Relaxed surfaces of TiZr2C2 (C2/m)

Miller indices refer to the conventional cell with roughly a = 5.6 Å, b = 9.8 Å, c = 5.6 Å, beta = 109.5°. A slab's termination, or an adsorbate's site, needn't be the most stable one. Unless it was free, the lattice is the bulk crystal's, which may come from another functional.

A (10-1) slab (20 C, 10 Ti and 20 Zr atoms), relaxed in r2SCAN:
50
Lattice="6.6515 0 0 0 9.8707 0 0 0 23.9826" pbc="T T F"
C 1.641 1.54 7.534
C 1.641 8.331 7.534
Zr 3.273 3.336 7.585
Zr 0.082 3.367 7.622
C 1.655 4.935 7.562
C 5.054 4.935 7.561
Zr 0.082 6.503 7.622
Zr 3.273 6.534 7.585
Ti 0.21 0 7.736
Ti 3.061 0 7.675
Ti 4.801 4.935 9.735
C 0.01 0 9.794
C 3.312 0 9.791
Zr 1.718 1.594 9.834
Zr 4.922 1.576 9.763
C 3.334 3.352 9.757
Ti 1.878 4.935 9.846
C 3.334 6.518 9.757
Zr 1.718 8.277 9.834
Zr 4.922 8.295 9.763
Ti 3.545 0 12.031
Ti 6.465 0 11.952
C 5.005 1.589 11.991
Zr 3.408 3.359 12.005
Zr 6.603 3.359 11.978
C 1.68 4.935 11.991
C 5.005 4.935 11.991
Zr 3.408 6.512 12.005
Zr 6.603 6.512 11.978
C 5.005 8.282 11.991
Zr 1.642 1.594 14.148
Ti 1.481 4.935 14.136
Zr 1.642 8.277 14.148
C 0.047 0 14.191
C 3.35 0 14.189
Zr 5.089 1.576 14.219
C 0.025 3.352 14.226
Ti 5.21 4.935 14.248
C 0.025 6.518 14.226
Zr 5.089 8.295 14.219
Ti 3.149 0 16.247
Ti 0.298 0 16.307
C 1.719 1.54 16.449
Zr 0.086 3.336 16.398
Zr 3.277 3.367 16.36
C 1.704 4.935 16.421
C 4.957 4.935 16.422
Zr 0.086 6.534 16.398
Zr 3.277 6.503 16.36
C 1.719 8.331 16.449

A (001) slab (12 C, 6 Ti and 12 Zr atoms), relaxed in r2SCAN with the first 10 atoms held:
30
Lattice="5.5653 0 0 -2.7827 4.9354 0 0 0 29.5409" pbc="T T F"
Zr 1.051 1.575 12.803
Zr -1.732 3.36 12.803
Ti 3.951 0 12.888
C 2.007 0 14.086
C -0.775 1.589 14.086
C 2.007 3.347 14.086
Ti 0.064 0 15.284
Zr 2.964 1.575 15.369
Zr 0.181 3.36 15.369
C 4.015 0 16.738
Zr 2.62 1.656 7.54
Zr -0.163 3.279 7.54
Ti 5.369 0 7.711
C 3.518 0 8.776
C 0.756 1.598 8.752
C 3.538 3.337 8.752
Ti 1.6 0 9.959
Zr 4.485 1.579 10.101
Zr 1.702 3.356 10.101
C 5.56 0 11.451
Ti 2.376 0 18.124
Zr -0.515 1.569 18.111
Zr 2.267 3.366 18.111
C 0.469 0 19.409
C 3.193 1.581 19.369
C 0.411 3.354 19.369
Ti 4.012 0 20.531
Zr 1.426 1.565 20.694
Zr -1.357 3.371 20.694
C 2.479 0 21.744
